Relaxed point defects in La2BiTe (I41/amd)

Each is one defect in a periodic cell, named by the atoms that it adds and removes. Nearby atoms may have rearranged, and its site needn't be the most stable one. Unless it was free, the lattice is the bulk crystal's, which may come from another functional.

One La vacancy (Bi12La23Te12), relaxed in r2SCAN+rVV10:
47
Lattice="-9.8134 3.2711 -6.5499 -3.2711 9.8134 6.5499 6.5423 26.1691 13.0998" pbc="T T T"
La -9.816 8.158 -1.682
La -3.235 1.634 -1.626
Bi -6.544 8.179 -1.639
Te -9.813 11.443 -1.636
Bi 0 4.841 1.641
La -6.542 8.179 1.626
Te -3.272 8.169 1.644
Bi -6.551 11.448 1.646
Te -9.816 14.721 1.643
La -6.546 14.718 1.617
Bi -6.542 17.991 1.638
La -3.273 11.449 1.679
La -0.036 11.45 4.92
Te -6.552 14.721 4.912
Te 0 14.726 4.913
La -6.542 17.995 4.901
Bi -3.271 17.983 4.911
La -9.811 21.265 4.925
Te -6.533 21.262 4.923
La -3.243 21.261 4.905
La -6.546 24.53 4.899
Bi -3.271 11.448 4.984
La -3.271 14.688 4.956
La -0.029 14.695 8.2
La -3.272 17.975 8.175
Te -0.002 17.983 8.177
La 3.276 17.994 8.178
Bi -3.271 21.262 8.185
La 0.001 21.262 8.192
Te -6.54 24.542 8.195
Te 0.001 24.542 8.178
La -3.272 24.55 8.171
La -6.512 27.827 8.199
Bi -3.27 27.87 8.192
La -3.27 27.827 11.415
Bi -0.013 21.263 11.458
La 0.001 24.532 11.473
Te 3.272 24.532 11.464
Bi 0.01 27.804 11.462
Te -3.273 31.077 11.453
La -0.031 31.075 11.452
Bi -6.545 34.354 11.46
Te 3.275 27.804 14.745
Bi 0.011 31.077 14.727
La -3.3 37.645 14.748
La 3.303 31.05 14.755
La 3.271 34.376 18.054

One Te vacancy (Bi12La24Te11), relaxed in r2SCAN+rVV10:
47
Lattice="-9.8134 3.2711 -6.5499 -3.2711 9.8134 6.5499 6.5423 26.1691 13.0998" pbc="T T T"
La -9.814 8.164 -1.652
Bi -6.549 8.17 -1.636
Te -9.802 11.422 -1.635
Bi 0 4.901 1.643
La -6.548 8.176 1.623
Te -3.271 8.179 1.639
Bi -6.539 11.449 1.637
Te -9.819 14.719 1.636
La -6.549 14.718 1.603
Bi -6.543 17.99 1.637
La -3.266 11.453 1.67
Bi -3.274 11.447 4.95
La 0 11.45 4.906
Te -6.581 14.72 4.903
La -3.292 14.728 4.926
Te -0.012 14.747 4.911
La -6.543 17.99 4.901
Bi -3.266 18 4.911
La -9.791 21.256 4.916
Te -6.502 21.263 4.92
La -3.252 21.262 4.927
La -6.535 24.536 4.898
La -0.005 14.723 8.199
La -3.267 17.989 8.174
Te 0 17.994 8.186
La 3.271 17.993 8.174
Bi -3.265 21.262 8.185
La 0.002 21.262 8.176
Te -6.544 24.534 8.188
La -3.264 24.535 8.172
Te 0.002 24.529 8.181
La -6.539 27.806 8.201
Bi -3.273 27.811 8.199
La -3.273 31.075 8.195
Bi 0.002 21.264 11.422
La -0.002 24.541 11.466
Te 3.271 24.534 11.462
La -3.271 27.817 11.461
Bi -0.01 27.813 11.46
La 3.262 27.803 11.458
La -0.019 31.077 11.468
Bi -6.534 34.34 11.463
Te 3.273 27.804 14.742
Bi -0.003 31.075 14.729
La 3.272 31.073 14.751
La -3.276 37.613 14.751
La 3.273 34.34 18.028
